Relaxed surfaces of TcBe3 (Pm-3m)

Miller indices refer to the conventional cell with roughly a = 3.4 Å. A slab's termination, or an adsorbate's site, needn't be the most stable one. Unless it was free, the lattice is the bulk crystal's, which may come from another functional.

A (111) slab (36 Be and 12 Tc atoms), relaxed in r2SCAN:
48
Lattice="4.8299 0 0 0 8.1531 0 0 0 24.168" pbc="T T F"
Be 1.249 1.856 7.133
Be 3.581 1.856 7.133
Be 0 3.962 7.133
Be 1.166 5.933 7.133
Be 3.664 5.933 7.133
Be 2.415 8.038 7.133
Tc 2.415 3.918 7.432
Tc 0 7.995 7.432
Be 1.207 0.516 9.164
Be 3.623 0.516 9.164
Tc 0 2.559 9.195
Be 2.415 2.557 9.167
Be 1.208 4.593 9.164
Be 3.622 4.593 9.164
Be 0 6.633 9.167
Tc 2.415 6.635 9.195
Be 0 1.21 11.113
Tc 2.415 1.187 11.122
Be 1.185 3.212 11.113
Be 3.645 3.212 11.113
Tc 0 5.264 11.122
Be 2.415 5.286 11.113
Be 1.23 7.289 11.113
Be 3.6 7.289 11.113
Tc 2.415 3.889 13.046
Tc 0 7.966 13.046
Be 1.185 1.865 13.055
Be 3.645 1.865 13.055
Be 0 3.867 13.055
Be 1.23 5.941 13.055
Be 3.6 5.941 13.055
Be 2.415 7.944 13.055
Be 1.208 0.484 15.004
Be 3.622 0.484 15.004
Tc 0 2.518 14.973
Be 2.415 2.52 15
Be 1.207 4.56 15.004
Be 3.623 4.56 15.004
Be 0 6.596 15
Tc 2.415 6.595 14.973
Tc 2.415 1.158 16.736
Tc 0 5.235 16.736
Be 0 1.115 17.035
Be 1.249 3.22 17.035
Be 3.581 3.22 17.035
Be 2.415 5.192 17.035
Be 1.166 7.297 17.035
Be 3.664 7.297 17.035

A (100) slab (12 Be and 4 Tc atoms, net moment 0.7 μB), relaxed in r2SCAN with the first 8 atoms held:
16
Lattice="3.4153 0 0 0 3.4153 0 0 0 25.9349" pbc="T T F"
Be 1.708 0 10.504
Be 0 1.708 10.504
Tc 0 0 12.146
Be 1.708 1.708 12.146
Be 1.708 0 13.789
Be 0 1.708 13.789
Tc 0 0 15.431
Be 1.708 1.708 15.431
Be 1.708 0 7.159
Be 0 1.708 7.159
Be 1.708 1.708 8.566
Tc 0 0 8.902
Be 1.708 0 17.129
Be 0 1.708 17.129
Tc 0 0 18.626
Be 1.708 1.708 18.76

A (211) slab (48 Be and 16 Tc atoms, net moment 1.6 μB), relaxed in r2SCAN with the first 24 atoms held:
64
Lattice="7.6368 0 0 1.5274 7.2441 0 0 0 24.8269" pbc="T T F"
Be 7.637 0.121 10.682
Tc 6.109 1.932 10.682
Be 4.582 3.743 10.682
Tc 3.055 5.554 10.682
Be 2.291 0.443 11.375
Be 0.764 2.254 11.375
Be 6.873 4.065 11.375
Be 5.346 5.876 11.375
Be 4.582 0.765 12.067
Tc 3.055 2.576 12.067
Be 1.527 4.387 12.067
Tc 7.637 6.198 12.067
Be 6.873 1.087 12.76
Be 5.346 2.898 12.76
Be 3.818 4.709 12.76
Be 2.291 6.52 12.76
Be 1.527 1.409 13.452
Tc 7.637 3.22 13.452
Be 6.109 5.031 13.452
Tc 4.582 6.842 13.452
Be 3.818 1.731 14.145
Be 2.291 3.542 14.145
Be 8.4 5.353 14.145
Be 6.873 7.164 14.145
Be 2.44 0.377 7.358
Be 0.816 2.303 7.351
Be 7.022 3.999 7.358
Be 5.398 5.925 7.351
Be 3.091 2.561 7.808
Be 7.673 6.183 7.808
Tc 4.546 0.678 8.133
Tc 1.491 4.3 8.133
Be 6.844 1.014 8.468
Be 5.313 2.837 8.464
Be 3.789 4.636 8.468
Be 2.258 6.46 8.464
Tc 1.518 1.299 9.325
Be 7.609 3.099 9.314
Tc 6.1 4.921 9.325
Be 4.555 6.721 9.314
Be 3.815 1.633 9.999
Be 2.296 3.437 10.003
Be 8.397 5.255 9.999
Be 6.878 7.059 10.003
Tc 7.633 0.222 14.818
Be 6.106 2.027 14.83
Tc 4.578 3.844 14.818
Be 3.051 5.649 14.83
Be 2.31 0.562 15.531
Be 0.789 2.342 15.508
Be 6.892 4.184 15.531
Be 5.371 5.964 15.508
Tc 4.632 0.853 16.106
Tc 1.577 4.475 16.106
Be 3.079 2.64 16.245
Be 7.661 6.262 16.245
Be 5.338 2.884 17.021
Be 2.283 6.506 17.021
Be 6.815 1.135 17.061
Be 3.76 4.757 17.061
Tc 1.497 1.444 17.366
Tc 6.079 5.066 17.366
Be 7.597 3.221 17.475
Be 4.542 6.843 17.475

A (110) slab (30 Be and 10 Tc atoms), relaxed in r2SCAN:
40
Lattice="4.8299 0 0 0 6.5685 0 0 0 26.5148" pbc="T T F"
Be 1.237 1.642 7.445
Be 3.593 1.642 7.445
Be 0 3.353 8.279
Be 0 6.5 8.279
Tc 2.415 0.067 8.62
Tc 2.415 3.217 8.62
Be 1.185 4.926 9.563
Be 3.645 4.926 9.563
Be 1.222 1.642 9.711
Be 3.608 1.642 9.711
Tc 0 3.297 10.874
Be 2.415 3.305 10.854
Be 2.415 6.547 10.854
Tc 0 6.556 10.874
Be 1.161 1.642 12.09
Be 3.669 1.642 12.09
Be 1.187 4.926 12.062
Be 3.643 4.926 12.062
Be 0 0 13.257
Tc 2.415 0 13.257
Be 0 3.284 13.257
Tc 2.415 3.284 13.257
Be 1.161 4.926 14.424
Be 3.669 4.926 14.424
Be 1.187 1.642 14.452
Be 3.643 1.642 14.452
Tc 0 0.013 15.641
Tc 0 3.271 15.641
Be 2.415 0.021 15.661
Be 2.415 3.263 15.661
Be 1.222 4.926 16.804
Be 3.608 4.926 16.804
Be 1.185 1.642 16.952
Be 3.645 1.642 16.952
Tc 2.415 3.352 17.895
Tc 2.415 6.501 17.895
Be 0 0.069 18.236
Be 0 3.216 18.236
Be 1.237 4.926 19.07
Be 3.593 4.926 19.07
